Relaxed structures from a DFT study of an O vacancy near the interface of Al2O3 on Ge(001)

They can include metastable forms and reference structures, such as a clean host or a free molecule. Learned potentials proposed many of the starting structures, and made any amorphous part.

A periodic cell (Al104Ge192H8O179, charge +2), relaxed in HSE06:
483
Lattice="11.3521 11.3521 0 -11.3521 11.3521 0 0.9681 0.4424 29.8057" pbc="T T T"
O 8.552 8.708 0.096
O -2.854 8.763 0.08
Ge -6.336 10.547 0.452
Ge 5.015 10.556 0.458
Ge -9.293 13.302 0.524
Ge 2.056 13.291 0.525
Ge -6.974 15.555 0.506
Ge 4.388 15.589 0.481
Ge -3.898 12.764 0.715
Ge 7.459 12.776 0.658
Ge -0.759 4.865 0.763
Ge 1.069 6.534 0.831
Ge -3.892 7.449 0.815
Ge -0.751 16.236 0.75
Ge 1.084 17.914 0.814
Ge -1.504 9.704 0.883
Ge -3.878 18.785 0.871
Ge -1.456 21.06 0.867
Ge 0.32 3.038 1.948
Ge -8.008 11.648 1.901
Ge 3.342 11.653 1.909
Ge -5.383 14.282 1.946
Ge 5.979 14.296 1.911
Ge 0.306 14.386 1.925
Ge 3.081 5.748 1.964
Ge -5.506 8.795 2.003
Ge 5.85 8.807 2.009
Ge 3.085 17.107 1.956
Ge -2.506 5.861 2.102
Ge 0.242 8.482 2.067
Ge -2.491 17.193 2.13
Ge 0.262 19.841 2.08
Ge -2.576 11.421 2.204
Ge 8.787 11.434 2.16
Ge -9.585 10.127 3.234
Ge 1.753 10.12 3.225
Ge -6.875 7.259 3.341
Ge 4.475 7.261 3.341
Ge -1.056 1.554 3.387
Ge -4.01 4.415 3.365
Ge -1.054 12.903 3.387
Ge -4.011 15.756 3.381
Ge 1.775 4.323 3.482
Ge 7.356 10.033 3.54
Ge -6.722 12.941 3.506
Ge 4.638 12.96 3.488
Ge 1.769 15.669 3.454
Ge -1.159 7.242 3.62
Ge -4.005 10.009 3.557
Ge -1.152 18.596 3.623
Ge -2.538 2.988 4.775
Ge -5.402 5.863 4.787
Ge 5.949 5.864 4.786
Ge -8.253 8.69 4.772
Ge 3.089 8.695 4.768
Ge -10.975 11.494 4.787
Ge 0.375 11.489 4.787
Ge -2.532 14.327 4.777
Ge 0.327 5.768 4.877
Ge -5.357 11.495 4.918
Ge 5.993 11.509 4.907
Ge -8.172 14.312 4.916
Ge 3.174 14.318 4.897
Ge 0.333 17.109 4.864
Ge -2.56 8.666 4.981
Ge -2.566 20.022 4.968
Ge -1.121 4.373 6.248
Ge 1.713 7.262 6.245
Ge -6.813 10.063 6.24
Ge 4.53 10.073 6.23
Ge -1.115 15.715 6.239
Ge 1.717 18.598 6.232
Ge -3.983 7.217 6.302
Ge -1.08 10.117 6.272
Ge -9.597 12.887 6.285
Ge -3.908 12.927 6.27
Ge 1.757 12.885 6.272
Ge 7.435 12.934 6.267
Ge -6.769 15.792 6.262
Ge 4.571 15.79 6.251
Ge -3.99 18.57 6.294
Ge -1.08 21.465 6.251
Ge 0.31 2.979 7.666
Ge -2.523 5.8 7.674
Ge 3.158 5.858 7.667
Ge -5.39 8.672 7.678
Ge 0.301 8.664 7.694
Ge 5.946 8.674 7.664
Ge -8.175 11.475 7.689
Ge -2.494 11.527 7.709
Ge 3.166 11.482 7.692
Ge 8.861 11.523 7.682
Ge 0.308 14.314 7.66
Ge -5.332 14.364 7.667
Ge 5.99 14.36 7.663
Ge -2.524 17.138 7.654
Ge 3.153 17.198 7.669
Ge 0.299 20.001 7.659
Ge -9.616 10.059 9.047
Ge -1.082 1.579 9.099
Ge -3.94 4.403 9.081
Ge 1.739 4.421 9.074
Ge -1.117 7.221 9.119
Ge -6.787 7.258 9.088
Ge 4.563 7.267 9.098
Ge -3.961 10.099 9.096
Ge 1.734 10.088 9.088
Ge 7.401 10.082 9.059
Ge -6.74 12.924 9.08
Ge -1.088 12.948 9.127
Ge 4.592 12.918 9.1
Ge 1.731 15.747 9.073
Ge -3.914 15.755 9.103
Ge -1.121 18.562 9.075
Ge -10.977 11.507 10.448
Ge 3.175 2.989 10.473
Ge 6.024 5.858 10.47
Ge 8.789 8.626 10.47
Ge -2.565 8.652 10.512
Ge 3.135 8.678 10.501
Ge 0.343 11.521 10.502
Ge 6.043 11.524 10.527
Ge 3.132 14.314 10.518
Ge 8.82 14.344 10.485
Ge 0.319 17.157 10.51
Ge 6.003 17.193 10.472
Ge 3.143 20.022 10.477
Ge 0.339 5.819 10.552
Ge -5.324 11.55 10.562
Ge -2.513 14.351 10.552
Ge 10.265 10.074 11.748
Ge 4.619 4.431 11.833
Ge -1.119 10.118 11.841
Ge -1.077 4.319 11.917
Ge -6.848 10.128 11.885
Ge 4.576 10.09 11.882
Ge -9.569 12.905 11.901
Ge 4.598 15.763 11.854
Ge 1.759 18.59 11.892
Ge -4.003 7.241 11.963
Ge 7.393 7.234 11.969
Ge 1.744 7.304 11.966
Ge 1.722 12.904 11.999
Ge 7.499 12.915 11.968
Ge -3.887 12.966 12.031
Ge -1.079 15.75 11.976
Ge 0.381 20.14 13.187
Ge 0.23 2.776 13.345
Ge -2.463 5.816 13.283
Ge 3.221 5.824 13.257
Ge -5.486 8.72 13.311
Ge 0.249 8.77 13.313
Ge 9.102 11.542 13.285
Ge 5.988 14.367 13.302
Ge 3.201 17.159 13.286
Ge 5.917 8.674 13.351
Ge 3.163 11.43 13.372
Ge -8.194 11.511 13.41
Ge -2.4 11.485 13.383
Ge -5.358 14.458 13.353
Ge -2.507 17.168 13.397
Ge 0.262 14.274 13.461
Ge 1.699 4.362 14.464
Ge 7.5 10.174 14.5
Ge -4.049 10.183 14.627
Ge -1.006 18.747 14.595
Ge -1.194 7.364 14.697
Ge 4.653 12.845 14.719
Ge -6.737 12.993 14.744
Ge 1.826 15.713 14.703
Ge 7.478 15.75 14.719
Ge 1.32 21.796 14.749
Ge 4.551 7.202 14.833
Ge 1.648 10.126 14.847
Ge 4.392 18.697 14.778
Ge -3.866 15.732 14.906
Ge 10.677 12.452 15.063
Ge -1.093 12.873 15.05
Ge 0.38 5.898 15.784
Ge 6.497 11.824 15.894
Ge 0.433 17.318 15.881
Ge 3.164 3.182 15.957
Ge -5.138 6.119 15.99
Ge -2.856 8.632 16.026
Ge 8.768 8.728 15.978
Ge -4.891 12.018 15.97
Ge 6.459 6.27 16.111
Ge 2.73 8.325 16.101
Ge 3.112 14.131 16.126
Ge -3.095 13.766 16.242
Ge 2.603 19.978 16.154
Ge 7.788 13.905 16.399
O -3.549 18.712 16.521
O 4.062 4.546 16.614
Ge 0.645 11.708 16.574
O -3.92 7.273 16.671
O 1.458 7.057 16.812
O 1.402 18.53 16.946
H -0.294 5.184 16.979
H -0.37 16.628 17.005
O 1.807 13.2 17.109
O 2.266 2.447 17.281
H 6.088 11.323 17.267
O 3.341 9.219 17.443
O -2.276 9.496 17.397
H -5.291 11.608 17.377
O 6.37 14.528 17.365
O -7.891 9.212 17.521
O -4.989 14.573 17.527
O 9.015 9.633 17.729
O 3.59 14.859 17.683
O 5.79 17.188 17.73
O 6.023 5.985 17.864
Al -6.187 15.737 17.926
O 8.67 13.643 18.026
O -2.558 13.733 17.966
O 0.408 10.91 18.086
O 6.131 8.909 18.222
O -4.939 9.142 18.203
Al 5.254 15.569 18.402
Al 1.003 6.687 18.575
Al -4.775 7.357 18.554
Al 1.883 14.417 18.609
Ge -0.679 21.635 18.616
Al 1.655 3.23 18.651
Al 4.46 9.139 18.702
Al -6.632 9.157 18.689
Al 1.072 18.02 18.657
O 1.816 5.083 18.812
Al 7.669 9.334 18.866
Al -4.284 13.725 18.917
O 1.69 16.365 18.878
O -0.059 3.139 18.995
Al -2.985 9.335 19.003
O 5.719 12.621 19.019
Al 7.042 13.709 18.967
O 0.117 14.346 19.013
Al 6.214 7.102 19.225
O -5.543 12.588 19.246
O -0.608 6.141 19.339
O 1.299 8.215 19.281
O -3.224 7.553 19.397
Al 0.38 9.7 19.395
O -0.606 17.565 19.383
O 4.417 4.565 19.513
O 7.941 7.661 19.471
Al -1.449 13.521 19.519
Al 9.817 13.537 19.491
O -6.338 7.654 19.577
O 1.588 19.328 19.612
O 4.619 7.749 19.729
O -1.259 9.105 19.822
O 6.617 15.207 19.756
O 4.399 16.073 19.836
O 4.277 10.424 19.923
O -6.901 10.363 19.955
O -0.978 20.327 20.041
Al -0.266 4.566 20.143
O 7.382 10.541 20.098
O -3.641 10.562 20.091
Al 5.745 11.395 20.142
O 10.482 11.901 20.113
O -4.384 15.058 20.13
Al -0.122 15.864 20.056
Al -1.805 18.677 20.105
O 2.461 2.968 20.227
Al -5.303 11.233 20.202
O -3.106 13.073 20.156
Al 2.813 4.806 20.343
Al -1.544 7.403 20.319
O 8.108 13.078 20.33
O 2.509 14.317 20.284
Al 2.762 16.195 20.383
O -1.033 12.009 20.611
O -1.592 15.07 20.614
O 1.328 10.619 20.741
O -1.636 3.616 20.752
Al -5.773 15.733 20.843
Al 0.667 20.119 20.791
O 6.059 6.127 20.895
O 1.367 21.769 21.004
Al -8.175 10.426 21.162
Al 3.018 10.423 21.18
Al 5.642 15.724 21.16
O 1.072 4.913 21.253
O 3.162 6.289 21.343
Al -2.771 11.675 21.303
O 1.053 16.312 21.329
O 3.145 17.72 21.304
Al 4.623 18.795 21.301
Al -3.134 14.569 21.36
Al 4.524 7.495 21.466
Al 7.921 11.578 21.571
Al 11.507 11.691 21.589
Al 8.349 14.329 21.622
O 5.786 17.435 21.637
O -0.118 7.298 21.721
Al 0.285 11.746 21.702
Al 2.566 2.289 21.847
O -2.521 6.967 21.815
O 6.14 11.867 21.822
O -2.329 18.268 21.761
Al 2.709 13.705 21.944
Al 1.458 6.506 21.962
O -7.836 8.907 22.032
O -5.144 11.454 21.986
O -7.921 12.009 22.003
O -6.803 14.938 21.991
O -5.108 8.478 22.111
O 3.444 8.925 22.075
O 3.413 11.945 22.079
O 4.53 14.641 22.102
O 0.294 18.952 22.088
O 6.184 8.073 22.241
Al 1.657 17.735 22.189
Al -4.066 17.848 22.203
O 0.85 1.794 22.256
Al -4.216 6.975 22.273
O 7.241 15.453 22.34
O 0.973 13.204 22.37
O -3.844 15.917 22.429
O -2.795 13.138 22.459
O 8.764 12.838 22.574
O -2.845 10.368 22.671
O 8.179 10.188 22.768
Al -1.262 7.097 23.055
Al -4.595 9.877 23.075
O 11.096 10.812 23.102
Al -6.462 11.933 23.06
Al 4.906 11.918 23.077
Al -1.169 18.467 23.09
O -0.07 10.871 23.206
O 2.536 3.165 23.416
Al 6.665 9.355 23.361
O 1.719 6.665 23.628
O 2.559 14.55 23.568
O 5.145 10.264 23.704
Al -7.08 14.874 23.721
Al -7.489 9.033 23.788
Al 3.763 9.032 23.833
O 2.011 17.681 23.825
O -3.945 6.408 23.933
O -6.275 10.368 23.871
Al 4.284 14.766 23.86
Al 0.836 2.652 24.025
Al -1.608 10.249 23.983
Al 9.608 10.195 23.967
O -3.884 17.808 23.983
Al 0.871 13.986 24.1
Al 7.093 15.909 24.082
O -0.972 5.759 24.22
O -1.337 8.448 24.166
O -6.519 13.243 24.214
Al -2.555 13.212 24.16
Al -4.19 15.951 24.173
O -0.878 17.131 24.221
O -1.436 19.788 24.192
O -1.096 2.858 24.346
O 4.812 13.109 24.349
Al 8.834 13.13 24.314
O 4.428 7.576 24.398
O -1.089 14.201 24.374
O 4.483 18.934 24.393
O 7.344 14.058 24.529
O 5.299 16.087 24.539
O -6.045 16.164 24.477
Al 0.967 22.203 24.51
Al 1.019 10.908 24.633
O -3.998 14.161 24.589
O 2.529 21.325 24.59
O 2.582 10.03 24.695
Al 0.755 5.895 24.75
O -4.228 9.121 24.798
O -2.348 11.618 24.939
Al 0.813 17.183 24.858
O 1.252 1.176 24.978
O 7.075 8.954 25.038
O 8.972 11.498 24.995
O 0.852 4.187 25.136
O 1.294 12.566 25.13
Al -1.439 4.362 25.349
Al -3.748 7.464 25.348
O 0.774 15.494 25.269
Al -1.369 15.673 25.399
Al 4.875 17.658 25.449
Al 4.887 6.317 25.472
Al 7.688 7.309 25.497
O -3.208 4.654 25.629
O -0.178 10.05 25.61
O -0.159 21.376 25.582
O -3.153 16.073 25.715
Al -0.666 8.238 25.952
Al -6.201 12.854 25.98
Al -0.641 19.598 25.988
O -4.803 11.753 26.102
Al 5.17 12.754 26.099
O 0.632 6.951 26.156
Al -4.961 9.997 26.223
O 6.561 11.639 26.224
O 0.656 18.336 26.168
Al -8.136 10.148 26.329
O -7.66 11.942 26.336
Al 7.296 14.542 26.285
O -2.349 7.645 26.386
Al 6.42 9.896 26.444
Al 3.204 10.125 26.446
Al -4.057 14.595 26.364
O 6.334 6.767 26.526
O -5.026 6.853 26.452
O 3.704 11.9 26.514
O -2.269 18.942 26.491
O 2.733 3.073 26.619
O 3.736 5.839 26.713
Al 8.383 11.621 26.749
Al -2.981 11.694 26.682
Al -9.256 12.768 26.689
O 2.727 14.435 26.738
O 3.744 17.214 26.737
O 8.538 13.445 26.79
O 5.685 14.256 26.821
O -5.733 14.354 26.773
Al 0.894 3.801 26.926
O -6.5 9.629 26.91
Al 2.109 12.772 26.852
O 2.751 19.859 26.943
O -0.916 4.017 26.995
O 2.728 8.462 26.973
O 4.837 9.553 26.996
O -2.899 13.486 26.979
Al 0.873 15.138 27.052
O -0.94 15.344 27.086
O -9.659 10.972 27.201
Al 2.113 6.792 27.285
O -3.47 9.981 27.275
O 1.663 10.935 27.253
Al 2.14 18.199 27.29
O 0.558 2.124 27.418
O 7.937 9.922 27.407
Al -0.084 21.917 27.444
Al -0.127 10.552 27.464
O -1.402 11.727 27.548
Al 3.439 4.304 27.605
O 9.97 11.714 27.569
O 0.559 13.478 27.58
O -0.685 8.885 27.663
Al 10.124 13.598 27.722
Al 3.405 15.716 27.664
O -0.622 20.256 27.681
O 1.747 5.043 27.843
Al -1.254 13.589 27.809
Al -2.422 8.677 27.924
O 1.729 16.453 27.879
Al 9.016 8.634 28.032
Al -4.974 6.819 28.264
Al 6.396 6.771 28.34
Al 3.875 19.988 28.409
Al 3.846 8.552 28.459
O -3.375 7.47 28.89
H -5.785 10.488 28.901
H 5.509 10.491 28.928
O -5.093 16.496 28.926
O 6.206 16.545 28.866
O -3.358 18.787 28.949
O 2.538 7.265 28.981
O -6.112 7.808 29.025
Al 2.098 11.006 29.029
Al -9.22 11.059 28.979
O -8.775 12.732 28.982
O 2.6 12.672 29.002
O 2.544 18.697 28.974
O 5.234 7.753 29.073
H -0.354 5.021 29.189
H -0.39 16.401 29.194
O 0.377 10.783 29.31
O 0.421 22.144 29.289
O 3.947 3.754 29.359
O -8.054 9.945 29.421
O 9.535 13.941 29.352
O 3.936 15.117 29.379
O 3.256 9.873 29.451
O -1.762 13.919 29.468
O -4.065 12.096 29.715
O 7.286 12.091 29.677

A periodic cell (Al104Ge192H8O179, charge +1, net moment 1 μB), relaxed in HSE06:
483
Lattice="11.3521 11.3521 0 -11.3521 11.3521 0 0.9681 0.4424 29.8057" pbc="T T T"
O 8.542 8.725 0.089
O -2.857 8.771 0.086
Ge -6.352 10.556 0.459
Ge 5.013 10.568 0.466
Ge -9.297 13.309 0.528
Ge 2.05 13.296 0.529
Ge -6.979 15.566 0.504
Ge 4.381 15.589 0.49
Ge -3.908 12.769 0.717
Ge 7.476 12.774 0.684
Ge -0.771 4.872 0.763
Ge 1.06 6.54 0.83
Ge -3.899 7.461 0.827
Ge -0.762 16.242 0.754
Ge 1.073 17.917 0.819
Ge -1.505 9.713 0.886
Ge -3.886 18.798 0.86
Ge -1.464 21.07 0.866
Ge 0.304 3.041 1.944
Ge -8.02 11.656 1.914
Ge 3.333 11.659 1.916
Ge -5.393 14.289 1.949
Ge 5.977 14.299 1.916
Ge 0.294 14.391 1.926
Ge 3.069 5.75 1.967
Ge -5.52 8.804 2.009
Ge 5.839 8.809 2.01
Ge 3.073 17.109 1.961
Ge -2.516 5.867 2.109
Ge 0.234 8.486 2.073
Ge -2.506 17.202 2.128
Ge 0.25 19.846 2.082
Ge -2.588 11.426 2.207
Ge 8.779 11.425 2.188
Ge -9.6 10.132 3.242
Ge 1.742 10.127 3.232
Ge -6.89 7.265 3.346
Ge 4.462 7.264 3.343
Ge -1.066 1.558 3.396
Ge -4.023 4.422 3.373
Ge -1.072 12.913 3.39
Ge -4.025 15.765 3.386
Ge 1.758 4.324 3.482
Ge -6.733 12.95 3.515
Ge 4.63 12.965 3.495
Ge 1.754 15.674 3.459
Ge -1.17 7.249 3.626
Ge -4.02 10.018 3.562
Ge 7.341 10.024 3.554
Ge -1.167 18.602 3.626
Ge -2.553 2.991 4.781
Ge -5.42 5.87 4.793
Ge 5.931 5.867 4.793
Ge -8.27 8.694 4.781
Ge 3.076 8.697 4.772
Ge -10.989 11.498 4.797
Ge 0.354 11.498 4.788
Ge -2.55 14.333 4.787
Ge 0.312 5.77 4.881
Ge -5.372 11.501 4.929
Ge 5.978 11.508 4.913
Ge -8.192 14.317 4.921
Ge 3.158 14.322 4.901
Ge 0.315 17.113 4.871
Ge -2.578 8.671 4.986
Ge -2.581 20.018 4.981
Ge 4.514 10.074 6.238
Ge -1.132 15.72 6.25
Ge 1.697 18.603 6.243
Ge -1.14 4.378 6.255
Ge -4.005 7.225 6.307
Ge 1.697 7.265 6.25
Ge -6.832 10.069 6.251
Ge -1.103 10.129 6.273
Ge -9.615 12.891 6.295
Ge -3.928 12.933 6.285
Ge 1.734 12.891 6.274
Ge 7.416 12.938 6.273
Ge -6.792 15.796 6.268
Ge 4.55 15.798 6.256
Ge -4.009 18.568 6.305
Ge -1.099 21.468 6.26
Ge 0.286 2.981 7.675
Ge -2.547 5.805 7.677
Ge 3.136 5.859 7.679
Ge -5.412 8.676 7.69
Ge 0.279 8.673 7.686
Ge 5.929 8.674 7.674
Ge -8.198 11.478 7.702
Ge -2.517 11.528 7.724
Ge 3.136 11.482 7.688
Ge 8.839 11.525 7.69
Ge 0.292 14.32 7.673
Ge -5.366 14.365 7.679
Ge 5.966 14.364 7.665
Ge -2.547 17.136 7.667
Ge 3.132 17.202 7.681
Ge 0.278 20.006 7.671
Ge -1.111 1.585 9.109
Ge -3.969 4.41 9.084
Ge 1.709 4.424 9.087
Ge -1.144 7.241 9.107
Ge -6.81 7.262 9.103
Ge 4.543 7.268 9.108
Ge -3.989 10.101 9.115
Ge 1.71 10.087 9.09
Ge 7.382 10.084 9.072
Ge -6.776 12.929 9.1
Ge -1.103 12.948 9.139
Ge 4.555 12.92 9.089
Ge -3.943 15.753 9.11
Ge 1.714 15.752 9.093
Ge -1.143 18.563 9.086
Ge 1.712 21.417 9.064
Ge 0.342 0.162 10.463
Ge 3.128 2.984 10.501
Ge 0.304 5.843 10.539
Ge 6.001 5.857 10.483
Ge -2.592 8.646 10.526
Ge 8.774 8.628 10.488
Ge 3.111 8.679 10.507
Ge 0.328 11.517 10.516
Ge 5.997 11.528 10.513
Ge 3.119 14.312 10.533
Ge 8.786 14.35 10.49
Ge 0.299 17.166 10.528
Ge 5.98 17.197 10.487
Ge 3.117 20.026 10.494
Ge -5.364 11.549 10.58
Ge -2.544 14.346 10.553
Ge 4.59 4.429 11.841
Ge -1.144 10.116 11.848
Ge 10.258 10.066 11.773
Ge 1.727 1.553 11.945
Ge -1.153 4.394 11.9
Ge -6.895 10.139 11.914
Ge 4.55 10.09 11.886
Ge 4.589 15.754 11.873
Ge 1.728 18.61 11.92
Ge -4.021 7.233 11.985
Ge 7.373 7.234 11.984
Ge 1.717 7.304 11.966
Ge 1.716 12.893 12.018
Ge 7.42 12.939 11.95
Ge -3.912 12.958 12.036
Ge -1.116 15.748 11.969
Ge 8.967 11.505 13.225
Ge 0.181 2.892 13.308
Ge 3.196 5.827 13.263
Ge -5.515 8.714 13.308
Ge 0.221 8.761 13.316
Ge 3.183 17.158 13.28
Ge 0.381 20.171 13.252
Ge -2.569 5.761 13.357
Ge 5.893 8.678 13.356
Ge 3.174 11.432 13.408
Ge -2.435 11.471 13.396
Ge 0.209 14.255 13.44
Ge 5.987 14.396 13.358
Ge -5.381 14.453 13.353
Ge -2.518 17.171 13.409
Ge -8.269 11.488 13.462
Ge 1.683 4.377 14.496
Ge 7.421 10.185 14.548
Ge -4.074 10.156 14.645
Ge -1.019 18.748 14.618
Ge -1.229 7.341 14.678
Ge -6.759 12.976 14.729
Ge 1.76 15.71 14.653
Ge 4.527 7.205 14.834
Ge 1.627 10.114 14.845
Ge 4.683 12.848 14.762
Ge 4.444 18.632 14.776
Ge 10.513 12.561 14.862
Ge 7.526 15.593 14.902
Ge -3.889 15.73 14.902
Ge 1.311 21.751 14.926
Ge -1.136 12.864 15.058
Ge 0.348 5.907 15.797
Ge 6.6 11.953 15.943
Ge 0.404 17.293 15.903
Ge 3.165 3.167 15.955
Ge -5.088 6.065 15.978
Ge -2.859 8.607 16.039
Ge 8.753 8.74 15.983
Ge -4.922 12.002 15.972
Ge 3.009 14.097 16.047
Ge 6.443 6.272 16.103
Ge 2.706 8.32 16.109
Ge 8.531 13.577 16.129
Ge 2.645 19.881 16.156
Ge -3.142 13.766 16.26
O -3.552 18.698 16.497
O 4.072 4.529 16.603
Ge 0.604 11.676 16.569
O -3.9 7.235 16.699
O 1.434 7.057 16.822
H -0.321 5.187 16.99
H -0.394 16.578 17.014
O 1.412 18.457 16.975
O 1.756 13.167 17.09
O 2.287 2.431 17.288
H 6.239 11.38 17.301
O 3.324 9.209 17.45
O -2.279 9.481 17.405
H -5.341 11.606 17.378
O -7.887 9.158 17.53
O -4.98 14.563 17.533
O 6.301 14.712 17.476
O 3.428 14.922 17.581
O 9.011 9.624 17.72
O 5.636 17.286 17.676
O 6.02 5.975 17.858
O 8.767 13.659 17.944
Al -6.185 15.729 17.922
O -2.568 13.721 17.976
O 0.385 10.883 18.087
O 6.124 8.866 18.185
O -4.94 9.137 18.201
Al 5.026 15.629 18.163
Al -4.79 7.351 18.539
Al 0.996 6.665 18.589
Al 1.85 14.405 18.593
Ge -0.631 21.624 18.635
Al 1.673 3.218 18.655
Al -6.632 9.14 18.696
Al 4.463 9.137 18.691
Al 1.101 17.986 18.693
O 1.836 5.074 18.799
Al 7.655 9.32 18.84
Al 7.04 13.78 18.805
Al -4.285 13.717 18.932
O 1.728 16.344 18.928
O -0.03 3.107 18.993
Al -2.99 9.314 19.01
O 5.736 12.644 18.956
O 0.106 14.342 19.022
Al 6.213 7.1 19.213
O -0.611 6.116 19.349
O 1.291 8.193 19.295
O -5.547 12.583 19.256
O -3.237 7.533 19.4
Al 0.37 9.677 19.4
O -0.582 17.54 19.415
O 4.424 4.56 19.512
O 7.949 7.646 19.455
Al -1.459 13.512 19.529
Al 9.837 13.483 19.477
O -6.33 7.651 19.595
O 1.626 19.292 19.642
O 4.623 7.753 19.729
O -1.267 9.08 19.832
O 4.53 15.947 19.789
O 4.268 10.44 19.889
O -6.895 10.351 19.959
Al -0.29 4.523 20.143
O -3.641 10.55 20.095
O 7.313 10.476 20.091
Al 5.739 11.429 20.084
O 10.594 11.838 20.055
O 6.943 14.988 20.126
O -4.379 15.055 20.138
Al -0.103 15.842 20.099
Al -1.798 18.665 20.099
O -0.948 20.3 20.052
O 2.484 2.961 20.231
Al -5.301 11.222 20.202
O 8.211 12.905 20.16
O -3.114 13.065 20.17
Al 2.814 4.802 20.338
Al -1.555 7.375 20.327
O 2.535 14.268 20.252
Al 2.865 16.116 20.384
O -1.042 11.996 20.614
O -1.586 15.053 20.637
O -1.649 3.567 20.713
O 1.324 10.609 20.736
Al -5.77 15.735 20.845
Al 0.691 20.082 20.808
O 6.061 6.127 20.895
O 1.395 21.728 21.029
O 1.069 4.896 21.236
Al -8.156 10.401 21.177
Al 3.023 10.428 21.158
Al 5.712 15.685 21.189
O 3.16 6.285 21.343
Al -2.779 11.662 21.313
O 3.196 17.65 21.289
Al 4.65 18.777 21.311
Al 8.147 14.394 21.376
Al -3.135 14.562 21.374
O 1.091 16.244 21.363
Al 4.524 7.495 21.462
Al 7.908 11.603 21.488
Al 11.545 11.665 21.576
O 5.802 17.412 21.615
O -0.124 7.278 21.737
Al 0.279 11.73 21.698
Al 2.574 2.281 21.849
O -2.525 6.947 21.83
O 6.121 11.906 21.765
O -2.324 18.27 21.76
Al 2.689 13.695 21.942
Al 1.45 6.481 21.964
O -7.823 8.873 22.038
O -5.139 11.438 21.989
O -7.913 11.996 22.006
O -6.791 14.936 21.998
O -5.103 8.442 22.14
O 3.452 8.934 22.062
O 3.402 11.948 22.07
O 4.484 14.694 22.096
O 0.328 18.91 22.101
O 6.188 8.073 22.242
Al 1.698 17.681 22.18
Al -4.063 17.853 22.202
O 0.863 1.776 22.252
Al -4.213 6.927 22.304
O 0.956 13.197 22.361
O -3.838 15.917 22.435
O 8.633 12.925 22.472
O -2.8 13.126 22.469
O 7.259 15.487 22.464
O 8.179 10.223 22.734
O -2.849 10.355 22.679
Al 4.915 11.941 23.04
Al -1.268 7.078 23.07
Al -4.596 9.855 23.086
O 11.095 10.819 23.095
Al -6.454 11.927 23.064
Al -1.158 18.473 23.086
O -0.073 10.859 23.205
Al 6.676 9.383 23.327
O 2.536 3.159 23.417
O 1.718 6.624 23.631
O 2.542 14.532 23.574
O 5.154 10.286 23.674
Al -7.081 14.873 23.723
Al -7.489 9.025 23.795
Al 3.778 9.052 23.816
O 2.045 17.643 23.82
Al 9.59 10.224 23.945
O -6.277 10.36 23.872
Al 4.264 14.789 23.858
Al 0.825 2.645 24.023
O -3.954 6.413 23.981
Al -1.61 10.239 23.988
O -3.886 17.81 23.984
Al 0.856 13.982 24.096
O -0.984 5.751 24.248
O -1.338 8.439 24.176
O -6.516 13.241 24.215
Al -2.559 13.209 24.168
Al 8.795 13.167 24.182
Al 7.093 15.902 24.157
Al -4.188 15.955 24.177
O -0.873 17.141 24.222
O -1.439 19.809 24.171
O -1.106 2.845 24.344
O 4.812 13.129 24.319
O 4.423 7.591 24.396
O -1.094 14.201 24.375
O 4.481 18.938 24.421
O -6.047 16.168 24.48
Al 0.964 22.205 24.505
Al 1.019 10.9 24.628
O 7.338 14.042 24.624
O -4.001 14.16 24.592
O 5.28 16.092 24.571
O 2.526 21.322 24.59
O 2.587 10.031 24.688
Al 0.745 5.879 24.762
O -4.229 9.129 24.819
Al 0.824 17.184 24.848
O -2.346 11.613 24.945
O 1.253 1.174 24.982
O 7.078 8.98 25.012
O 8.968 11.561 24.954
O 0.846 4.171 25.144
O 1.278 12.56 25.126
O 0.76 15.496 25.269
Al -1.453 4.338 25.362
Al -3.751 7.475 25.375
Al -1.361 15.678 25.401
Al 4.884 6.328 25.465
Al 7.68 7.337 25.481
Al 4.877 17.66 25.469
O -0.173 10.045 25.614
O -0.156 21.378 25.579
O -3.213 4.651 25.693
O -3.148 16.069 25.716
Al -0.666 8.235 25.961
Al -6.201 12.857 25.982
Al -0.641 19.605 25.976
O -4.803 11.755 26.11
Al 5.166 12.775 26.071
O 0.635 6.951 26.16
Al -4.963 10.001 26.241
O 6.554 11.659 26.201
O 0.663 18.343 26.155
Al -8.136 10.146 26.331
O -7.659 11.94 26.334
O -2.348 7.654 26.407
Al 6.423 9.921 26.425
Al 3.211 10.131 26.437
Al 7.286 14.536 26.361
Al -4.053 14.596 26.364
O 6.333 6.786 26.516
O -5.031 6.867 26.478
O 3.701 11.909 26.49
O -2.274 18.96 26.475
O 2.741 3.071 26.619
O 3.74 5.845 26.714
Al -2.979 11.692 26.687
Al 8.384 11.662 26.725
Al -9.254 12.767 26.688
O 2.715 14.436 26.727
Al 2.105 12.771 26.837
O 5.64 14.275 26.836
O -5.729 14.356 26.778
O 3.747 17.217 26.756
Al 0.894 3.792 26.933
O -6.503 9.636 26.931
O 2.753 19.858 26.948
O -0.916 3.994 27.007
O 2.736 8.467 26.972
O 4.844 9.565 26.99
O -2.897 13.484 26.979
O 8.472 13.455 26.983
Al 0.874 15.137 27.051
O -0.94 15.343 27.092
O -9.653 10.969 27.206
Al 2.117 6.796 27.283
O -3.472 9.986 27.292
O 1.669 10.936 27.254
Al 2.141 18.195 27.293
O 0.574 2.121 27.442
O 7.942 9.948 27.383
Al -0.078 21.916 27.433
Al -0.122 10.554 27.465
O 9.988 11.719 27.526
Al 3.441 4.307 27.602
O -1.4 11.726 27.552
O 0.558 13.475 27.579
O -0.68 8.888 27.673
Al 3.417 15.703 27.656
O -0.621 20.256 27.676
O 1.749 5.043 27.84
Al -1.253 13.589 27.811
Al 10.129 13.589 27.761
Al -2.418 8.686 27.939
O 1.732 16.449 27.879
Al 9.011 8.656 28.015
Al -4.98 6.828 28.284
Al 6.393 6.783 28.33
Al 3.866 19.989 28.422
Al 3.845 8.561 28.459
O -3.381 7.481 28.905
H -5.805 10.5 28.909
H 5.514 10.51 28.931
O -5.095 16.51 28.926
O 6.211 16.551 28.885
O -3.362 18.806 28.935
O 2.531 7.274 28.981
O -6.125 7.809 29.048
Al 2.101 11.012 29.029
Al -9.225 11.061 28.985
O -8.758 12.727 28.991
O 2.603 12.677 29.004
O 2.528 18.702 28.978
O 5.231 7.759 29.072
H -0.363 5.039 29.186
H -0.395 16.41 29.193
O 0.381 10.789 29.313
O 0.411 22.154 29.288
O 3.945 3.76 29.36
O -8.068 9.94 29.438
O 9.628 13.905 29.431
O 3.934 15.118 29.384
O 3.259 9.88 29.454
O -1.77 13.918 29.469
O -4.08 12.104 29.721
O 7.294 12.097 29.705
